Relaxed point defects in Ga2Si2O7 (P21/c)

Each is one defect in a periodic cell, named by the atoms that it adds and removes. Nearby atoms may have rearranged, and its site needn't be the most stable one. Unless it was free, the lattice is the bulk crystal's, which may come from another functional.

One O vacancy (Ga16O55Si16, charge +2), loosely relaxed in r2SCAN:
87
Lattice="-8.2912 0 -5.4146 1.1884 -9.4138 -5.3958 -1.1884 -9.4138 5.3958" pbc="T T T"
O -6.962 -7.607 -9.174
O -6.414 -9.55 -7.25
Ga -6.214 -7.745 -7.306
O -3.662 -11.366 -7.075
O -7.56 -6.68 -6.48
O -7.469 -16.046 -6.378
Si -7.375 -10.399 -6.289
Si -2.614 -10.351 -6.326
O -4.875 -14.235 -6.152
Ga -5.011 -12.402 -6.213
O -4.753 -4.8 -6.224
O -5.445 -7.491 -5.472
O -6.427 -11.407 -5.376
O -1.637 -11.292 -5.382
O -8.289 -9.428 -5.391
O -3.498 -9.347 -5.448
Ga -6.777 -6.381 -4.662
O -7.041 -4.583 -4.66
Ga -6.737 -16.19 -4.632
O -2.268 -13.983 -4.644
Ga -2.096 -6.439 -4.645
Si 0.219 -8.55 -4.541
Si -4.47 -8.448 -4.535
O -2.315 -4.634 -4.533
O -4.241 -12.12 -4.405
O -4.238 -2.73 -4.349
O -8.15 -7.413 -3.763
O -3.468 -7.416 -3.742
Si -3.218 -13.155 -3.642
O -5.417 -9.335 -3.596
Si -3.238 -3.766 -3.561
Si -7.941 -3.747 -3.631
O -5.345 -18.698 -3.502
Ga -5.661 -11.146 -3.545
O -0.648 -9.377 -3.503
Ga -5.609 -1.679 -3.472
Ga -0.902 -11.166 -3.447
Si -8.541 -12.577 -2.937
O -6.126 -15.947 -2.819
O -4.17 -14.137 -2.805
O -1.3 -6.657 -2.763
O -1.292 -15.944 -2.66
O -6.978 -12.28 -2.679
O -2.236 -12.27 -2.656
O -6.038 -6.568 -2.746
O -8.83 -4.713 -2.709
O -6.95 -2.805 -2.707
O -4.164 -4.638 -2.592
O -2.228 -2.781 -2.648
O -2.927 -9.491 -1.981
Ga -7.346 -7.721 -2.011
Ga -2.63 -17.117 -1.935
Si -5.064 -15.063 -1.858
O -7.659 -9.515 -1.941
Ga -2.687 -7.688 -1.938
Si -5.09 -5.652 -1.75
Si -0.334 -5.71 -1.838
Si -0.259 -15.042 -1.742
O -4.901 -11.367 -1.739
O -0.135 -11.396 -1.644
O -4.027 -16.085 -1.095
Si -3.832 -10.371 -1.018
O -4.035 -6.674 -1.012
Si -8.505 -10.392 -0.917
O -1.252 -4.849 -0.851
Ga -6.156 -12.417 -0.75
Ga -1.458 -12.411 -0.721
Ga -1.587 -3.087 -0.717
O -1.04 -14.172 -0.648
O -2.886 -11.328 -0.07
O -6.547 -7.636 -0.111
O -0.132 -0.113 -0.136
O -1.927 -16.966 -0.04
O -7.5 -11.264 0.035
O -4.636 -9.477 0.043
O -1.9 -7.516 -0.041
Ga -3.205 -6.38 0.776
Si -5.554 -8.497 0.897
Si -0.9 -8.434 0.895
O -0.725 -2.76 1.013
O -0.895 -11.946 1.156
O -4.563 -7.433 1.651
Ga -2.453 -10.908 1.761
O -1.834 -9.237 1.941
O -0.615 -14.124 2.633
O -4.049 -9.539 3.433
O -1.054 -11.641 3.687

One O vacancy (Ga16O55Si16, charge +1, atomic moments summing to 0.7 μB), loosely relaxed in r2SCAN:
87
Lattice="-8.2912 0 -5.4146 1.1884 -9.4138 -5.3958 -1.1884 -9.4138 5.3958" pbc="T T T"
O -6.903 -7.567 -9.194
Ga -6.179 -7.753 -7.368
O -6.414 -9.555 -7.234
O -3.657 -11.377 -7.073
O -7.597 -16.131 -6.478
O -7.544 -6.7 -6.48
Si -7.383 -10.398 -6.287
Si -2.604 -10.361 -6.331
Ga -5.019 -12.401 -6.212
O -4.716 -4.8 -6.172
O -3.475 -9.352 -5.451
O -5.439 -7.514 -5.454
O -6.434 -11.407 -5.373
O -1.625 -11.298 -5.387
Ga -6.775 -6.42 -4.655
O -7.044 -4.615 -4.65
Ga -6.785 -15.744 -4.642
O -2.293 -13.994 -4.644
Ga -2.042 -6.447 -4.63
Si -4.45 -8.455 -4.533
Si 0.298 -8.521 -4.536
O -2.269 -4.634 -4.521
O -4.253 -12.14 -4.399
O -4.212 -2.728 -4.347
O -8.151 -7.43 -3.764
O -3.441 -7.424 -3.743
Si -3.224 -13.164 -3.628
O -5.373 -9.359 -3.592
Si -7.94 -3.763 -3.634
Si -3.219 -3.778 -3.568
O -5.365 -18.724 -3.506
Ga -5.661 -11.156 -3.543
Ga -0.882 -11.147 -3.457
O -0.591 -9.363 -3.507
Ga -5.6 -1.695 -3.48
Si -8.535 -12.588 -2.949
O -6.032 -16.035 -2.698
O -1.352 -15.935 -2.718
O -4.149 -14.129 -2.744
O -6.976 -12.285 -2.678
O -2.233 -12.25 -2.673
O -1.291 -6.658 -2.746
O -6.049 -6.595 -2.743
O -8.854 -4.706 -2.718
O -6.948 -2.813 -2.717
O -4.154 -4.674 -2.636
O -2.225 -2.789 -2.638
O -2.926 -9.487 -1.963
Ga -2.637 -17.129 -1.941
O -7.632 -9.528 -1.944
Ga -7.392 -7.704 -1.941
Ga -2.682 -7.687 -1.936
Si -5.037 -15.088 -1.804
Si -0.307 -15.058 -1.789
Si -5.091 -5.666 -1.779
Si -0.319 -5.723 -1.816
O -4.893 -11.37 -1.737
O -0.142 -11.397 -1.642
O -3.97 -16.079 -1.043
Si -3.867 -10.335 -1.003
O -4.037 -6.676 -1.025
Si -8.483 -10.398 -0.92
Ga -6.134 -12.425 -0.753
O -1.245 -4.857 -0.835
O -6.037 -4.802 -0.805
O -1.109 -14.175 -0.713
Ga -1.488 -12.405 -0.735
Ga -1.565 -3.089 -0.72
O -2.907 -11.29 -0.054
O -6.649 -7.556 -0.077
O -0.112 -0.14 -0.131
O -1.896 -16.983 -0.043
O -7.49 -11.295 0.024
O -4.729 -9.424 -0.008
O -0.021 -9.444 0.027
O -1.914 -7.524 -0.038
Ga -3.25 -6.397 0.772
Si -5.66 -8.445 0.877
Si -0.907 -8.434 0.899
O -0.712 -2.764 1.006
O -0.909 -11.961 1.15
O -4.603 -7.446 1.648
Ga -2.455 -10.906 1.779
O -1.836 -9.236 1.952
O -0.625 -14.123 2.654
O -4.039 -9.557 3.421
O -1.047 -11.643 3.678

One Ga vacancy (Ga15O56Si16, charge -3), loosely relaxed in r2SCAN:
87
Lattice="-8.2912 0 -5.4146 1.1884 -9.4138 -5.3958 -1.1884 -9.4138 5.3958" pbc="T T T"
O -7.057 -7.307 -9.227
O -6.311 -9.997 -7.719
O -3.74 -11.374 -7.007
O -7.529 -16.059 -6.471
Si -7.235 -10.42 -6.503
O -7.758 -6.694 -6.375
Si -2.659 -10.374 -6.282
O -4.858 -4.764 -6.248
Ga -5.039 -12.492 -6.126
O -8.113 -9.353 -5.652
O -6.332 -11.289 -5.399
O -1.647 -11.331 -5.378
O -5.393 -7.507 -5.356
O -0.814 -7.524 -5.417
O -3.515 -9.432 -5.313
O -6.473 -1.83 -5.313
Ga -6.778 -6.46 -4.848
O -7.122 -13.995 -4.671
O -7.082 -4.653 -4.681
Ga -2.122 -6.391 -4.607
O -2.404 -4.587 -4.567
Ga -6.804 -15.839 -4.532
O -2.296 -14.072 -4.485
Si -4.48 -8.447 -4.463
Si 0.269 -8.37 -4.466
O -4.289 -12.213 -4.306
O -4.387 -2.706 -4.3
O -8.075 -7.506 -3.791
O -3.415 -7.464 -3.676
Si -7.984 -13.167 -3.621
Si -7.981 -3.849 -3.647
Si -3.317 -3.696 -3.587
Si -3.196 -13.164 -3.526
Ga -5.653 -11.139 -3.466
Ga -0.829 -11.099 -3.484
O -5.356 -9.35 -3.457
O -0.642 -9.295 -3.501
Ga -6.043 -1.491 -3.252
O -5.8 -15.802 -2.999
O -1.342 -6.556 -2.754
O -7.013 -12.207 -2.689
O -2.204 -12.147 -2.698
O -6.041 -6.561 -2.683
O 0.57 -4.649 -2.654
O -2.275 -2.754 -2.702
O -4.139 -4.671 -2.609
O -6.947 -3.102 -2.623
O -3.973 -13.984 -2.414
Ga -7.37 -7.685 -1.95
Ga -2.749 -17.103 -1.88
O -7.663 -9.493 -1.887
O -2.872 -9.53 -1.894
Ga -2.608 -7.716 -1.924
O -2.905 -0.097 -1.857
Si -0.339 -15.125 -1.8
Si -5.088 -15.026 -1.832
Si -0.329 -5.669 -1.781
O -0.103 -11.451 -1.672
Si -5.04 -5.683 -1.745
O -4.919 -11.366 -1.632
O -4.097 -16.079 -1.009
O -3.969 -6.689 -1.009
O -1.265 -14.223 -0.853
Si -3.827 -10.37 -0.922
Si -8.608 -10.324 -0.905
O -1.333 -4.763 -0.875
Ga -1.482 -12.415 -0.806
Ga -1.489 -2.976 -0.804
Ga -6.276 -12.377 -0.665
O -5.895 -4.858 -0.669
O -6.652 -7.567 -0.059
O -0.086 -18.787 -0.034
O -2.856 -11.34 -0.004
O -4.682 -9.355 -0.039
O -1.874 -7.559 -0.046
Si -0.76 -8.489 0.756
Ga -3.194 -6.459 0.801
Si -5.633 -8.435 0.883
O -0.744 -12.167 1.011
O -0.678 -2.743 1.028
O -1.659 -9.399 1.725
O -4.563 -7.455 1.654
Ga -2.09 -11.14 1.882
O -6.409 -9.319 1.923
O -0.712 -4.789 2.566
O -2.503 -6.695 2.709
O -1.336 -11.347 3.715

One Ga vacancy (Ga15O56Si16, charge -2, atomic moments summing to 0.9 μB), loosely relaxed in r2SCAN:
87
Lattice="-8.2912 0 -5.4146 1.1884 -9.4138 -5.3958 -1.1884 -9.4138 5.3958" pbc="T T T"
O -7.054 -7.321 -9.199
O -6.324 -10.048 -7.745
O -3.733 -11.373 -7.018
O -7.534 -16.066 -6.455
Si -7.266 -10.429 -6.483
Si -2.658 -10.368 -6.284
O -7.736 -6.634 -6.341
O -4.861 -4.787 -6.237
Ga -5.025 -12.474 -6.112
O -8.111 -9.311 -5.68
O -6.335 -11.277 -5.403
O -1.653 -11.327 -5.376
O -5.393 -7.514 -5.366
O -0.786 -7.518 -5.407
O -3.52 -9.436 -5.315
O -6.462 -1.852 -5.331
Ga -6.748 -6.458 -4.789
O -7.111 -13.997 -4.67
Ga -6.786 -15.833 -4.551
Ga -2.115 -6.393 -4.604
O -7.065 -4.647 -4.635
O -2.4 -4.59 -4.567
O -2.308 -14.066 -4.499
Si -4.475 -8.449 -4.462
Si 0.265 -8.397 -4.462
O -4.291 -12.204 -4.305
O -4.386 -2.714 -4.307
O -8.078 -7.499 -3.786
O -3.412 -7.462 -3.677
Si -7.982 -13.165 -3.627
Si -8.008 -3.83 -3.643
Si -3.307 -3.701 -3.586
O -5.252 -18.721 -3.474
Si -3.208 -13.17 -3.528
Ga -5.65 -11.13 -3.454
Ga -0.858 -11.109 -3.487
O -5.362 -9.342 -3.456
O -0.64 -9.309 -3.492
Ga -5.916 -1.556 -3.333
O -5.825 -15.837 -2.984
O -7.008 -12.212 -2.69
O -2.217 -12.162 -2.689
O -6.043 -6.564 -2.697
O -1.324 -6.569 -2.745
O 0.564 -4.652 -2.674
O -2.276 -2.748 -2.705
O -4.143 -4.666 -2.611
O -6.973 -3.032 -2.638
O -4.001 -14.006 -2.438
Ga -2.737 -17.101 -1.887
O -7.657 -9.499 -1.892
O -2.876 -9.528 -1.884
Ga -7.373 -7.692 -1.95
Ga -2.618 -7.714 -1.919
O -2.903 -0.092 -1.859
Si -0.342 -15.126 -1.789
Si -5.092 -15.049 -1.824
Si -5.044 -5.681 -1.752
Si -0.336 -5.65 -1.785
O -0.116 -11.452 -1.67
O -4.913 -11.371 -1.631
O -4.085 -16.088 -1.006
O -3.982 -6.688 -1.01
Si -3.828 -10.371 -0.913
Si -8.599 -10.332 -0.909
O -1.338 -4.753 -0.881
O -1.268 -14.23 -0.837
Ga -1.497 -12.426 -0.799
Ga -1.5 -2.965 -0.813
Ga -6.27 -12.397 -0.696
O -5.923 -4.847 -0.701
O -6.647 -7.56 -0.063
O -0.054 -18.79 -0.013
O -2.861 -11.346 0.003
O -4.689 -9.369 -0.02
O -1.872 -7.538 -0.05
Si -0.766 -8.471 0.754
Ga -3.2 -6.45 0.799
Si -5.634 -8.429 0.886
O -0.732 -12.157 1.005
O -0.695 -2.737 1.023
O -1.655 -9.396 1.711
O -4.569 -7.447 1.656
Ga -2.086 -11.136 1.877
O -0.708 -4.778 2.59
O -2.498 -6.69 2.708
O -1.341 -11.34 3.714

One Si vacancy (Ga16O56Si15, charge -4), loosely relaxed in r2SCAN:
87
Lattice="-8.2912 0 -5.4146 1.1884 -9.4138 -5.3958 -1.1884 -9.4138 5.3958" pbc="T T T"
O -6.94 -7.537 -9.201
O -5.87 -12.332 -8.005
Ga -6.172 -7.743 -7.417
O -6.479 -9.523 -7.341
O -3.758 -11.422 -7.034
O -7.49 -6.662 -6.515
O -7.684 -16.008 -6.355
Si -2.692 -10.455 -6.312
Si -7.411 -10.318 -6.287
O -4.717 -4.763 -6.158
Ga -5.475 -12.717 -5.887
O -1.666 -11.391 -5.415
O -3.52 -9.454 -5.359
O -5.469 -7.603 -5.386
O -6.371 -11.085 -5.303
O -6.393 -1.848 -5.222
O -6.791 -13.719 -5.061
Si 0.377 -8.55 -4.63
Ga -6.823 -6.468 -4.646
Ga -2.043 -6.48 -4.61
O -7.037 -4.652 -4.608
O -2.271 -14.022 -4.528
Si -4.461 -8.525 -4.455
Ga -7.45 -15.167 -4.311
O -4.413 -12.201 -4.277
O -4.29 -2.769 -4.311
O -3.411 -7.497 -3.718
O -8.196 -7.396 -3.722
Si -3.173 -3.773 -3.656
Si -3.252 -13.13 -3.59
O -0.582 -9.397 -3.649
Si -7.98 -3.799 -3.634
O -5.38 -18.728 -3.467
Ga -0.872 -11.18 -3.501
Ga -5.867 -11.117 -3.365
O -5.295 -9.357 -3.395
Ga -5.69 -1.728 -3.356
O -4.022 -4.86 -2.832
O -6.136 -15.885 -2.72
O -4.063 -14.179 -2.666
O -2.246 -12.173 -2.718
O -1.292 -6.709 -2.743
O -6.09 -6.551 -2.718
O -2.223 -2.829 -2.711
O -7.187 -11.768 -2.217
O -7.647 -9.356 -1.976
Si -0.178 -5.691 -2.026
Ga -2.694 -17.181 -1.93
Ga -2.614 -7.725 -1.878
Si -4.984 -5.691 -1.86
O -2.95 -0.144 -1.876
Si -5.062 -15.063 -1.781
Si -0.386 -15.077 -1.822
O -2.819 -9.517 -1.781
O -4.767 -11.458 -1.675
O -0.091 -11.358 -1.696
Ga -7.435 -7.573 -1.73
Si -8.362 -10.497 -1.093
O -3.991 -6.725 -1.059
O -1.03 -4.747 -1.051
O -4.068 -16.151 -1.031
O -1.315 -14.167 -0.908
Si -3.805 -10.421 -0.884
Ga -1.464 -2.994 -0.855
O -5.629 -4.753 -0.8
Ga -6.218 -12.363 -0.722
Ga -1.352 -12.374 -0.6
O -9.38 -9.465 -0.17
O -1.887 -16.977 -0.067
O -0.042 -9.238 -0.114
O -6.582 -7.533 -0.081
O -4.76 -9.481 0.01
O -1.913 -7.425 0.012
O -2.908 -11.391 0.059
O -3.44 -14.077 0.768
Ga -3.336 -6.418 0.794
Si -5.711 -8.478 0.856
Si -0.942 -8.401 0.926
O -0.596 -11.864 0.956
O -0.725 -2.803 0.987
O -4.642 -7.492 1.661
Ga -1.951 -11.156 1.891
O -1.882 -9.293 1.852
O -0.505 -14.47 2.201
O -0.663 -4.785 2.589
O -2.556 -6.64 2.678
O -1.344 -11.36 3.718

One Si vacancy (Ga16O56Si15, charge -3, atomic moments summing to 0.9 μB), loosely relaxed in r2SCAN:
87
Lattice="-8.2912 0 -5.4146 1.1884 -9.4138 -5.3958 -1.1884 -9.4138 5.3958" pbc="T T T"
O -6.953 -7.571 -9.191
O -5.845 -12.304 -8.032
Ga -6.174 -7.752 -7.399
O -6.462 -9.536 -7.349
O -3.777 -11.41 -7.012
O -7.499 -6.669 -6.517
O -7.642 -15.961 -6.305
Si -2.68 -10.437 -6.293
Si -7.409 -10.328 -6.308
O -4.741 -4.77 -6.151
Ga -5.246 -12.485 -6.023
O -1.664 -11.4 -5.421
O -5.478 -7.6 -5.4
O -6.361 -11.109 -5.327
O -3.522 -9.453 -5.34
O -6.388 -1.841 -5.248
O -6.714 -13.713 -5.05
O -2.314 -14.033 -4.553
Si 0.342 -8.56 -4.626
Ga -6.836 -6.471 -4.649
Ga -2.058 -6.48 -4.605
O -7.042 -4.658 -4.597
Si -4.471 -8.507 -4.455
Ga -7.478 -15.238 -4.284
O -4.37 -12.173 -4.289
O -4.291 -2.756 -4.315
O -0.618 -9.402 -3.653
O -3.443 -7.465 -3.712
O -8.201 -7.405 -3.718
Si -3.251 -13.14 -3.58
Si -7.979 -3.797 -3.632
Si -3.198 -3.76 -3.616
O -5.374 -18.72 -3.456
Ga -0.868 -11.188 -3.52
Ga -5.826 -11.107 -3.351
O -5.314 -9.343 -3.404
Ga -5.681 -1.709 -3.41
O -6.159 -15.873 -2.74
O -4.089 -14.161 -2.659
O -2.225 -12.202 -2.704
O -1.307 -6.712 -2.74
O -6.091 -6.554 -2.715
O -4.084 -4.748 -2.702
O -2.203 -2.818 -2.718
O -7.144 -11.809 -2.271
O -7.641 -9.366 -1.96
Si -0.188 -5.703 -2.028
Ga -2.706 -17.167 -1.92
Ga -2.648 -7.706 -1.875
O -2.961 -0.134 -1.873
Si -5.083 -15.059 -1.779
Si -0.378 -15.081 -1.806
O -2.837 -9.501 -1.795
Si -5.041 -5.675 -1.812
O -4.743 -11.45 -1.659
O -0.081 -11.363 -1.725
Ga -7.42 -7.583 -1.728
Si -8.389 -10.476 -1.08
O -1.031 -4.753 -1.053
O -4.089 -16.149 -1.034
O -4.015 -6.689 -1.031
O -1.323 -14.197 -0.886
Si -3.789 -10.408 -0.868
Ga -1.45 -2.996 -0.87
O -5.845 -4.788 -0.772
Ga -6.214 -12.366 -0.746
Ga -1.385 -12.382 -0.691
O -9.427 -9.472 -0.183
O -1.898 -16.968 -0.064
O -0.027 -9.257 -0.115
O -6.571 -7.542 -0.079
O -4.733 -9.477 0.044
O -1.925 -7.454 0.019
O -2.86 -11.377 0.05
O -3.506 -14.093 0.805
Ga -3.316 -6.428 0.809
O -0.55 -11.984 0.88
Si -5.695 -8.472 0.87
Si -0.934 -8.425 0.924
O -0.717 -2.805 0.976
O -4.642 -7.474 1.678
O -1.832 -9.361 1.846
Ga -1.874 -11.227 1.855
O -0.51 -14.487 2.188
O -0.663 -4.759 2.621
O -2.526 -6.661 2.691
O -1.303 -11.397 3.695

One interstitial O atom (Ga16O57Si16, charge -2), loosely relaxed in r2SCAN:
89
Lattice="-8.2912 0 -5.4146 1.1884 -9.4138 -5.3958 -1.1884 -9.4138 5.3958" pbc="T T T"
O -6.974 -7.501 -9.107
O -7.694 -4.722 -8.107
Ga -6.213 -7.736 -7.259
O -3.669 -11.39 -7.075
O -6.452 -9.51 -7.117
O -7.568 -16.113 -6.44
O -7.489 -6.601 -6.404
Si -2.649 -10.377 -6.283
Ga -5.058 -12.434 -6.193
O -4.809 -4.802 -6.211
Si -7.566 -10.233 -6.146
O -6.437 -11.447 -5.477
O -1.663 -11.329 -5.364
O -3.56 -9.411 -5.394
O 1.172 -9.434 -5.374
O -5.396 -7.482 -5.366
O -6.415 -1.944 -5.382
Ga -6.809 -15.884 -4.603
O -7.064 -14.089 -4.583
O -2.365 -14.036 -4.58
Ga -6.771 -6.415 -4.584
O -7.069 -4.618 -4.596
O -7.779 -9.831 -4.531
Si 0.254 -8.471 -4.48
Ga -2.063 -6.441 -4.541
O -4.32 -12.129 -4.367
Si -4.416 -8.441 -4.429
O -4.287 -2.775 -4.379
O -8.13 -7.456 -3.768
O -3.348 -7.476 -3.67
Si -7.999 -13.192 -3.647
Si -3.295 -13.152 -3.619
Ga -5.882 -11.02 -3.648
O -0.722 -9.344 -3.576
Si -7.978 -3.755 -3.61
Si -3.224 -3.757 -3.6
O -5.415 -18.761 -3.523
Ga -5.631 -1.741 -3.487
Ga -0.906 -11.141 -3.411
O -5.323 -9.301 -3.446
O -6.058 -16.056 -2.695
O -1.351 -16.009 -2.673
O -4.181 -14.137 -2.703
O 0.585 -14.131 -2.686
O -2.269 -12.258 -2.677
O -7.047 -12.229 -2.714
O -6.023 -6.597 -2.707
O -1.24 -6.624 -2.671
O -4.108 -4.716 -2.67
O -6.962 -2.835 -2.708
O -2.243 -2.786 -2.694
Ga -7.391 -7.705 -1.975
Ga -2.673 -17.111 -1.896
O -3.008 -9.56 -1.948
O -2.899 -0.089 -1.852
Si -5.075 -15.096 -1.781
Si -0.327 -15.095 -1.778
O -7.598 -9.494 -1.799
Si -4.99 -5.712 -1.758
O -4.95 -11.39 -1.715
Ga -2.297 -7.905 -1.711
Si -0.291 -5.65 -1.746
O -0.176 -11.385 -1.608
O -4.02 -16.083 -1.003
O -3.976 -6.737 -1.011
Si -8.563 -10.374 -0.899
Si -3.894 -10.414 -0.945
O -0.573 -8.991 -0.878
O -1.223 -14.228 -0.782
Ga -6.248 -12.416 -0.836
Ga -1.531 -12.436 -0.793
O -5.931 -4.817 -0.809
O -1.219 -4.746 -0.812
Ga -1.494 -2.957 -0.787
O -1.89 -16.905 -0.002
O -2.909 -11.371 -0.016
O -4.761 -9.462 0.023
O -6.642 -7.522 -0.016
O -1.851 -7.378 0.113
O -3.492 -14.051 0.827
Si -0.748 -8.606 0.767
Ga -3.26 -6.425 0.796
Si -5.663 -8.478 0.904
O -0.806 -12.242 1.019
O -0.734 -2.733 1.055
O -1.88 -9.328 1.724
O -4.638 -7.468 1.692
Ga -2.083 -11.107 1.873
O -1.326 -11.346 3.719

One interstitial O atom (Ga16O57Si16, charge -1, atomic moments summing to 0.9 μB), loosely relaxed in r2SCAN:
89
Lattice="-8.2912 0 -5.4146 1.1884 -9.4138 -5.3958 -1.1884 -9.4138 5.3958" pbc="T T T"
O -6.979 -7.487 -9.106
O -7.697 -4.722 -8.098
Ga -6.207 -7.739 -7.281
O -3.657 -11.391 -7.07
O -6.43 -9.525 -7.146
O -7.589 -16.11 -6.43
O -7.544 -6.657 -6.423
Si -2.63 -10.38 -6.283
Ga -5.036 -12.421 -6.201
Si -7.454 -10.323 -6.164
O -4.795 -4.803 -6.211
O -6.374 -11.424 -5.398
O -1.642 -11.319 -5.356
O -3.545 -9.405 -5.397
O 1.18 -9.431 -5.374
O -5.438 -7.504 -5.383
O -0.719 -7.526 -5.389
O -6.392 -1.913 -5.39
Ga -6.813 -15.872 -4.605
O -7.062 -14.075 -4.577
O -2.318 -14.043 -4.574
O -7.757 -9.681 -4.616
Ga -6.812 -6.419 -4.612
Ga -2.063 -6.433 -4.576
O -7.061 -4.619 -4.605
Si -4.452 -8.459 -4.463
Si 0.261 -8.48 -4.468
O -4.245 -12.153 -4.369
O -4.278 -2.758 -4.376
O -8.219 -7.397 -3.777
O -3.413 -7.449 -3.693
Si -7.98 -13.185 -3.619
Si -3.23 -13.17 -3.595
Si -7.968 -3.763 -3.606
Si -3.233 -3.758 -3.597
O -5.414 -18.751 -3.51
Ga -5.671 -11.134 -3.548
O -0.667 -9.354 -3.512
O -5.337 -9.344 -3.474
Ga -5.628 -1.727 -3.486
Ga -0.857 -11.151 -3.406
O -6.054 -16.047 -2.703
O -1.351 -16.013 -2.68
O -4.149 -14.137 -2.695
O 0.589 -14.135 -2.684
O -6.999 -12.235 -2.695
O -2.23 -12.246 -2.659
O -6.071 -6.604 -2.725
O -1.3 -6.615 -2.69
O -4.147 -4.717 -2.687
O -6.952 -2.837 -2.703
O -2.246 -2.804 -2.682
Ga -7.443 -7.7 -1.977
Ga -2.671 -17.125 -1.897
O -7.642 -9.495 -1.867
O -2.976 -9.502 -1.91
O -2.893 -0.101 -1.87
Si -5.066 -15.093 -1.786
Si -0.334 -15.088 -1.777
Ga -2.623 -7.716 -1.834
Si -5.069 -5.682 -1.788
Si -0.317 -5.666 -1.766
O -4.886 -11.402 -1.691
O -0.081 -11.458 -1.605
O -4.024 -16.096 -1.006
O -4.057 -6.701 -1.014
Si -8.565 -10.372 -0.911
Si -3.852 -10.39 -0.917
O -1.238 -14.23 -0.779
Ga -6.236 -12.417 -0.809
Ga -1.493 -12.43 -0.769
O -0.56 -9.173 -0.773
O -5.981 -4.808 -0.809
O -1.234 -4.773 -0.811
Ga -1.49 -2.978 -0.78
O -2.864 -11.344 0.001
O -4.762 -9.452 0.021
O -6.66 -7.532 -0.025
O -1.925 -7.422 0.016
O -3.504 -14.047 0.826
Si -0.85 -8.53 0.781
Ga -3.269 -6.43 0.816
Si -5.675 -8.473 0.903
O -0.757 -12.196 1.041
O -0.713 -2.742 1.046
O -4.644 -7.462 1.687
O -1.88 -9.322 1.763
Ga -2.091 -11.11 1.897
O -1.322 -11.364 3.723

One interstitial Ga atom (Ga17O56Si16, charge +3), loosely relaxed in r2SCAN:
89
Lattice="-8.2912 0 -5.4146 1.1884 -9.4138 -5.3958 -1.1884 -9.4138 5.3958" pbc="T T T"
O -7.049 -7.411 -9.119
O -4.219 -9.358 -8.851
O -5.839 -12.258 -8.065
O -7.613 -4.777 -8.1
O -6.564 -9.473 -7.257
Ga -6.255 -7.683 -7.317
O -3.691 -11.427 -7.066
O -7.574 -16.135 -6.457
O -7.676 -6.731 -6.41
Si -7.365 -10.447 -6.302
Si -2.673 -10.389 -6.325
Ga -5.045 -12.517 -6.21
O -3.541 -9.339 -5.499
O -5.486 -7.469 -5.466
O -6.356 -11.396 -5.425
O -1.611 -11.24 -5.414
O -0.806 -7.567 -5.43
O 1.127 -9.408 -5.26
O -6.356 -1.847 -5.32
O -8.207 -9.636 -5.099
Ga -6.81 -15.93 -4.651
O -6.929 -14.109 -4.598
O -2.251 -14.042 -4.587
Si -4.499 -8.432 -4.561
Ga -6.823 -6.387 -4.649
Ga -2.111 -6.392 -4.643
O -7.065 -4.589 -4.635
O -4.209 -12.164 -4.428
Si 0.166 -8.427 -4.409
O -4.278 -2.732 -4.356
O -8.21 -7.453 -3.756
O -3.476 -7.423 -3.77
Si -7.943 -13.296 -3.7
Si -3.202 -13.191 -3.626
Ga -5.542 -11.152 -3.583
O -5.443 -9.338 -3.623
Si -8.01 -3.765 -3.634
Si -3.254 -3.787 -3.6
Ga -0.912 -11.117 -3.466
O -0.753 -9.294 -3.425
Ga -5.687 -1.745 -3.427
Ga -8.677 -10.778 -3.309
O -6.054 -16.085 -2.776
O -4.171 -14.124 -2.757
O -7.117 -12.078 -2.835
O -6.077 -6.645 -2.763
O -1.328 -6.609 -2.774
O -2.276 -12.219 -2.662
O -4.162 -4.758 -2.723
O -2.339 -2.718 -2.704
O -7.853 -9.564 -1.955
O -3.078 -9.475 -1.969
Ga -7.419 -7.718 -1.972
Ga -2.682 -7.705 -2.009
Ga -2.719 -17.067 -1.897
Si -5.108 -15.074 -1.872
Si -0.335 -15.12 -1.815
Si -5.072 -5.725 -1.823
Si -0.342 -5.677 -1.828
O -5.019 -11.314 -1.682
O -0.195 -11.368 -1.632
O -4.068 -16.053 -1.052
O -6.084 -14.18 -0.965
Si -3.874 -10.398 -0.98
O -4.042 -6.743 -1.046
O -1.286 -4.771 -0.911
O -1.25 -14.265 -0.816
Ga -1.549 -12.462 -0.766
O -5.968 -4.887 -0.802
Ga -1.5 -2.981 -0.828
Ga -6.266 -12.41 -0.74
Si -8.634 -10.367 -0.724
O -6.667 -7.702 -0.094
O -1.952 -7.617 -0.073
O -2.897 -11.303 -0.021
O -4.554 -9.575 0.326
Ga -3.287 -6.43 0.743
O -3.503 -14.001 0.787
Si -0.925 -8.434 0.853
O -0.686 -12.245 0.977
Si -5.69 -8.492 0.959
O -0.732 -2.717 1.012
O -4.66 -7.433 1.662
Ga -3.384 -10.495 1.767
O -1.801 -9.466 1.838
O -2.502 -6.683 2.651
O -0.63 -4.748 2.657
O -4.136 -9.554 3.335
O -1.262 -11.364 3.774
